Relaxed surfaces of SrBiTaCaO6 (P21)

Miller indices refer to the conventional cell with roughly a = 5.8 Å, b = 6.0 Å, c = 8.3 Å, beta = 90.3°. A slab's termination, or an adsorbate's site, needn't be the most stable one. Unless it was free, the lattice is the bulk crystal's, which may come from another functional.

A (100) slab (4 Bi, 4 Ca, 24 O, 4 Sr and 4 Ta atoms), relaxed in r2SCAN:
40
Lattice="5.9935 0 0 0 8.2318 0 0 0 26.2464" pbc="T T F"
O 3.914 2.432 7.961
O 4.394 5.639 8.094
O 5.736 8.046 8.427
Sr 3.239 0.117 8.647
Bi 2.945 4.125 8.615
Ca 5.916 2.137 8.874
Ta 5.879 6.304 9.185
O 0.265 4.321 9.663
O 1.734 6.64 9.689
O 1.873 1.639 10.052
O 4.688 1.686 10.737
O 4.967 6.627 10.743
O 3.225 4.001 10.784
Ta 2.997 2.046 11.551
Ca 2.914 6.162 11.62
Sr 0.335 0.179 11.721
Bi 5.776 4.135 11.812
O 2.783 0.233 12.199
O 1.237 2.651 12.579
O 0.988 5.7 12.932
O 3.984 2.642 13.315
O 4.234 5.692 13.667
O 5.78 8.109 14.048
Bi 2.779 4.207 14.435
Sr 3.331 8.163 14.526
Ca 5.911 2.181 14.626
Ta 0 6.296 14.695
O 1.97 1.716 15.503
O 0.229 4.341 15.463
O 1.692 6.656 15.509
O 4.869 6.703 16.194
O 4.731 1.703 16.557
O 3.262 4.021 16.583
Ta 2.882 2.039 17.061
Ca 2.919 6.205 17.372
Bi 5.942 4.217 17.631
Sr 0.242 8.225 17.6
O 2.74 0.296 17.819
O 1.398 2.703 18.152
O 0.918 5.91 18.285

A (100) slab (4 Bi, 4 Ca, 24 O, 4 Sr and 4 Ta atoms), relaxed in r2SCAN:
40
Lattice="5.9935 0 0 0 8.2318 0 0 0 27.2876" pbc="T T F"
O 1.097 5.575 7.951
O 4.163 5.92 8.604
O 5.858 8.102 9.068
Bi 2.574 4.614 9.335
Ta 5.925 6.227 9.264
Ca 0.066 2.091 9.5
Sr 3.343 8.123 9.719
O 0.187 4.256 10.072
O 1.977 1.757 10.432
O 1.829 6.341 10.384
O 4.645 1.645 11.119
O 5.039 6.418 11.182
O 3.313 4.078 11.553
Ta 2.968 2.134 12.102
Sr 0.259 0.064 12.246
Bi 5.6 4.482 12.162
Ca 2.938 6.182 12.431
O 2.782 0.215 12.578
O 1.29 2.593 13.037
O 0.951 5.97 13.465
O 3.948 2.482 13.822
O 4.287 5.859 14.25
O 5.779 0.006 14.71
Ca 5.935 2.271 14.857
Sr 3.255 0.157 15.041
Bi 2.603 3.971 15.126
Ta 5.964 6.319 15.186
O 0.316 4.375 15.734
O 2.042 2.034 16.106
O 1.648 6.808 16.169
O 4.826 2.112 16.904
O 4.974 6.695 16.856
O 3.184 4.196 17.215
Sr 0.347 0.329 17.568
Ca 3.063 6.362 17.787
Ta 2.929 2.226 18.023
Bi 5.571 3.839 17.952
O 2.861 0.351 18.22
O 1.167 2.532 18.684
O 4.094 2.877 19.336

A (110) slab (6 Bi, 6 Ca, 36 O, 6 Sr and 6 Ta atoms), relaxed in r2SCAN with the first 20 atoms held:
60
Lattice="8.2318 0 0 0.0552 8.2598 0 0 0 26.6349" pbc="T T F"
Bi 4.156 2.828 11.843
O 6.689 4.364 11.824
O 2.572 1.212 11.851
Bi 4.241 7.032 11.922
O 5.665 1.201 12.243
O 1.768 4.338 12.153
Sr 0.089 6.559 12.187
Sr 0.077 2.538 12.302
O 8.113 0.338 13.535
O 2.732 6.547 13.526
O 5.825 6.939 13.535
O 4.064 3.964 13.73
Ta 2.101 4.614 14.041
Ca 2.153 0.527 14.08
Ta 6.296 0.583 14.146
Ca 6.245 4.677 14.101
O 0.284 5.211 14.318
O 6.63 2.454 14.521
O 1.709 2.784 14.513
O 4.333 0.859 14.811
Bi 4.675 7.331 7.632
O 6.413 0.287 7.791
Bi 4.024 3.346 7.85
O 3.014 5.129 7.864
O 1.5 0.577 8.01
Sr 8.023 2.42 8.092
O 5.855 5.654 8.072
Sr 8.236 6.885 8.212
O 5.711 3.125 9.242
O 8.106 4.594 9.302
O 3.979 0.049 9.44
O 2.705 2.665 9.356
Ta 2.015 0.693 9.832
Ca 6.12 0.771 10.05
Ca 2.133 4.878 9.986
Ta 6.315 4.949 10.043
O 0.191 1.354 10.177
O 1.625 7.148 10.256
O 6.703 6.808 10.36
O 4.385 5.225 10.63
O 6.572 8.158 15.948
O 2.42 5.086 15.973
Bi 4.365 7.298 16.042
O 2.124 8.115 16.223
O 6.175 5.266 16.271
Sr 0.218 6.545 16.324
Sr 0.127 2.709 16.443
Bi 4.245 2.78 16.793
O 4.204 0.562 17.639
O 6.213 2.722 17.804
Ta 2.117 0.45 18.022
O 0.272 0.69 18.008
O 2.4 2.435 18.036
O 8.225 4.617 18.026
Ta 6.296 4.865 18.071
O 4.403 4.44 18.33
Ca 6.35 0.492 18.409
Ca 2.246 4.891 18.41
O 6.309 6.55 18.804
O 2.324 7.138 18.955

A (001) slab (4 Bi, 4 Ca, 24 O, 4 Sr and 4 Ta atoms), relaxed in r2SCAN:
40
Lattice="5.6838 0 0 0 5.9935 0 0 0 31.807" pbc="T T F"
O 2.305 0.408 7.924
Bi 4.282 5.572 8.081
O 5.377 1.036 9.188
O 0.299 4.487 9.299
Ta 1.468 0.125 9.662
Ca 4.344 2.915 9.806
O 3.172 4.883 9.854
O 2.49 1.64 10.323
O 1.061 5.779 11.584
Sr 4.237 0.249 11.783
Sr 1.542 3.333 11.791
O 4.876 2.702 11.982
O 3.37 4.63 13.397
O 2.688 1.917 13.52
Ta 4.273 2.971 13.814
Ca 1.494 5.984 13.846
O 0.352 3.952 14.299
O 5.236 1.222 14.416
O 3.644 3.249 15.771
Bi 1.487 2.759 15.852
O 2.28 0.252 16.036
Bi 4.437 5.756 15.955
O 0.687 4.219 17.391
O 5.571 0.955 17.508
Ca 4.429 2.987 17.961
Ta 1.65 5.968 17.993
O 3.235 4.913 18.287
O 2.554 1.633 18.41
O 1.048 5.699 19.825
Sr 4.381 0.337 20.016
Sr 1.686 3.246 20.024
O 4.863 2.782 20.223
O 3.434 4.636 21.484
O 2.751 1.886 21.953
Ca 1.579 5.912 22.001
Ta 4.456 3.122 22.145
O 5.625 1.49 22.508
O 0.547 4.033 22.619
Bi 1.642 2.575 23.726
O 3.619 3.404 23.883

A (010) slab (4 Bi, 4 Ca, 24 O, 4 Sr and 4 Ta atoms), relaxed in r2SCAN with the first 16 atoms held:
40
Lattice="5.6838 0 0 -0.0799 8.2314 0 0 0 26.9739" pbc="T T F"
Bi 1.327 4.144 11.824
O 4.724 8.049 11.798
Ca 4.257 2.084 12.036
Ta 4.13 6.226 12.041
O 3.477 4.257 12.298
Sr 1.42 8.224 12.35
O 0.205 5.717 13.002
O 0.512 2.627 13.28
O 3.21 6.61 13.693
O 3.037 1.687 13.938
O 0.88 0.182 14.795
Bi 4.277 4.088 14.821
Ta 1.474 2.005 15.038
Ca 1.347 6.148 15.033
Sr 4.184 0.007 15.347
O 2.127 3.975 15.295
O 2.875 1.951 8.007
O 3.362 6.247 8.11
Bi 4.032 4.375 8.691
O 0.891 0.171 8.903
Sr 4.184 0.095 9.14
Ca 1.356 6.223 9.077
Ta 1.524 1.924 9.273
O 2.046 4.017 9.443
O 5.469 2.504 10.004
O 5.074 5.537 10.349
O 2.491 1.525 10.805
O 2.504 6.495 11.028
O 5.387 2.525 16.06
O 5.057 5.815 16.234
O 2.444 1.608 16.68
O 2.532 6.584 17.046
Bi 1.34 4.107 17.923
Ta 4.239 6.142 17.895
Ca 4.302 2.191 18.103
O 4.443 8.06 18.183
Sr 1.347 0.052 18.329
O 3.486 4.406 18.491
O 0.208 5.844 18.88
O 0.719 2.406 18.972

A (101) slab (6 Bi, 6 Ca, 36 O, 6 Sr and 6 Ta atoms), relaxed in r2SCAN:
60
Lattice="5.9935 0 0 0 9.9579 0 0 0 29.4899" pbc="T T F"
Ca 5.87 0.729 8.07
O 0.833 4.859 8.43
O 1.702 9.656 8.482
Sr 0.416 7.29 8.755
O 4.619 9.136 8.813
Bi 2.574 2.885 9.052
O 4.138 4.365 9.256
O 0.269 2.303 9.436
O 2.593 7.373 9.609
Ta 2.988 9.178 9.847
Ta 5.909 4.262 9.945
O 3.34 1.321 10.348
O 1.856 3.859 10.811
O 5.84 5.998 10.793
Sr 3.299 5.879 11.26
O 1.482 9.295 11.364
Bi 5.665 1.188 11.58
O 4.077 8.738 11.577
O 5.124 3.37 11.682
Ca 3.001 2.628 12.373
Ca 5.953 7.701 12.371
O 1.084 1.772 13.235
O 2.015 6.94 13.189
Bi 2.645 9.169 13.272
O 4.43 1.271 13.578
Sr 0.24 4.34 13.631
O 4.681 6.228 13.602
O 2.719 4.291 13.922
O 0.341 9.17 14.09
Ta 3.08 6.097 14.646
Ta 0.083 1.024 14.844
O 3.338 7.909 15.4
O 5.715 2.83 15.568
O 1.685 0.894 15.888
Sr 3.237 2.781 15.859
O 1.434 5.851 15.912
Bi 5.642 7.91 16.218
O 5.012 0.182 16.301
O 4.081 5.35 16.255
Ca 0.004 4.493 17.116
Ca 2.956 9.378 17.119
O 2.128 3.751 17.808
Bi 2.668 5.933 17.91
O 1.08 8.341 17.913
O 4.479 7.784 18.126
Sr 0.303 1.243 18.23
O 2.843 1.124 18.697
O 4.852 3.262 18.679
O 0.343 5.801 19.142
Ta 2.912 2.86 19.545
Ta 5.984 7.902 19.642
O 5.589 9.707 19.881
O 3.265 4.818 20.054
O 1.141 2.757 20.234
Bi 5.57 4.237 20.437
O 1.623 7.943 20.677
Sr 3.412 9.789 20.735
O 4.699 7.424 21.007
O 3.829 2.262 21.06
Ca 2.874 6.393 21.42

A (012) slab (8 Bi, 8 Ca, 48 O, 8 Sr and 8 Ta atoms), relaxed in r2SCAN with the first 30 atoms held:
80
Lattice="5.6838 0 0 -0.0799 14.5411 0 0 0 28.6266" pbc="T T F"
Ta 1.554 1.423 11.912
O 3.557 5.38 11.898
Ca 1.426 8.705 11.887
O 4.804 12.055 11.882
O 5.479 2.503 12.036
Sr 1.5 12.609 12.05
O 2.647 10.497 12.637
O 5.172 9.423 13.039
O 2.474 2.568 13.164
O 0.959 0.191 13.277
Ca 4.337 3.934 13.541
Bi 4.357 7.364 13.465
Ta 4.21 11.223 13.522
Sr 4.264 0.547 13.734
O 0.592 5.267 13.798
O 2.207 7.691 13.827
O 3.29 12.803 14.141
O 0.285 11.727 14.486
O 3.117 5.277 14.945
Bi 1.407 9.866 15.116
O 4.884 2.455 15.274
Ta 1.554 6.363 15.305
O 3.557 10.321 15.291
Ca 1.426 13.645 15.28
Sr 1.58 3.009 15.442
O 5.479 7.444 15.429
O 2.727 0.897 16.03
O 5.172 14.364 16.432
O 2.474 7.509 16.556
O 0.959 5.132 16.67
O 1.872 10.017 7.481
O 0.415 2.071 8.067
Bi 1.32 0.267 8.338
O 4.913 7.179 8.539
Ca 1.366 3.914 8.613
Sr 1.53 7.777 8.573
O 3.306 0.675 8.676
O 5.232 11.925 8.667
Ta 1.2 11.105 8.771
O 2.56 5.668 9.255
O 5.168 4.527 9.688
O 2.457 12.09 9.76
Bi 4.395 2.375 10.009
Ta 4.241 6.308 10.02
O 0.814 9.763 10.001
Ca 4.188 13.571 9.992
O 0.558 0.281 10.397
Sr 4.109 10.141 10.367
O 2.168 2.774 10.456
O 3.247 7.911 10.691
O 0.22 6.845 11.184
O 3.087 0.286 11.582
Bi 1.431 4.982 11.688
Ta 4.274 1.53 16.848
Bi 4.396 12.25 16.842
Ca 4.347 8.894 16.873
Sr 4.269 5.457 16.978
O 0.622 10.19 17.171
O 2.341 12.589 17.398
O 3.437 3.18 17.644
O 0.317 2.182 18.002
O 3.096 10.031 18.424
O 4.926 7.446 18.602
O 3.747 0.75 18.68
Sr 1.607 7.975 18.728
Ca 1.476 4.086 18.835
Ta 1.574 11.248 18.817
O 5.496 12.299 18.887
Bi 1.285 0.675 19.176
O 2.822 5.796 19.36
Bi 4.24 2.475 19.944
O 0.839 9.907 19.954
Ta 4.375 6.486 20.1
Ca 4.123 13.579 20.052
O 5.628 5.131 20.224
O 2.563 12.055 20.232
O 2.13 2.288 20.254
Sr 4.253 10.074 20.534
O 5.412 0.791 20.73
O 4.04 7.795 21.337
